Relaxed crystal structures

Ba2SbI (R-3m), relaxed in PBE:
{"group": "R-3m", "cell": {"a": 5.083, "c": 25.101}, "sites": [["Sb", "3a", 0, 0, 0], ["I", "3b", 0, 0, 0.5], ["Ba", "6c", 0, 0, 0.2616]]}

NaBaSb (P-62m), relaxed in PBE:
{"group": "P-62m", "cell": {"a": 8.562, "c": 5.073}, "sites": [["Ba", "3g", 0.5834, 0, 0.5], ["Na", "3f", 0.2411, 0, 0], ["Sb", "2c", "1/3", "2/3", 0], ["Sb", "1b", 0, 0, 0.5]]}

ScNbCo2Sb2 (I-42d), relaxed in PBE:
{"group": "I-42d", "cell": {"a": 6.009, "c": 12.026}, "sites": [["Sc", "4a", 0, 0, 0], ["Nb", "4b", 0, 0, 0.5], ["Co", "8d", 0.2693, 0.25, 0.125], ["Sb", "8c", 0, 0, 0.247]]}

ScVCo2Sb2 (I-42d), relaxed in PBE:
{"group": "I-42d", "cell": {"a": 5.927, "c": 11.879}, "sites": [["Sc", "4a", 0, 0, 0], ["V", "4b", 0, 0, 0.5], ["Co", "8d", 0.275, 0.25, 0.125], ["Sb", "8c", 0, 0, 0.2476]]}

ScTaCo2Sb2 (I-42d), relaxed in PBE:
{"group": "I-42d", "cell": {"a": 6.009, "c": 12.021}, "sites": [["Sc", "4a", 0, 0, 0], ["Ta", "4b", 0, 0, 0.5], ["Co", "8d", 0.2699, 0.25, 0.125], ["Sb", "8c", 0, 0, 0.2471]]}

LuNbCo2Sb2 (I-42d), relaxed in PBE:
{"group": "I-42d", "cell": {"a": 6.088, "c": 12.176}, "sites": [["Lu", "4a", 0, 0, 0], ["Nb", "4b", 0, 0, 0.5], ["Co", "8d", 0.2761, 0.25, 0.125], ["Sb", "8c", 0, 0, 0.2487]]}

Ti2FeNiSb2 (I-42d), relaxed in PBE:
{"group": "I-42d", "cell": {"a": 5.924, "c": 11.824}, "sites": [["Fe", "4a", 0, 0, 0], ["Ni", "4b", 0, 0, 0.5], ["Ti", "8d", 0.24, 0.25, 0.125], ["Sb", "8d", 0.7504, 0.25, 0.125]]}

Nb4Co5Sb5 (I-4), relaxed in PBE:
{"group": "I-4", "cell": {"a": 9.333, "c": 5.956}, "sites": [["Nb", "8g", 0.4036, 0.199, 0.0052], ["Co", "8g", 0.2132, 0.1076, 0.2725], ["Co", "2c", 0, 0.5, 0.25], ["Sb", "8g", 0.4091, 0.2181, 0.5064], ["Sb", "2b", 0, 0, 0.5]]}
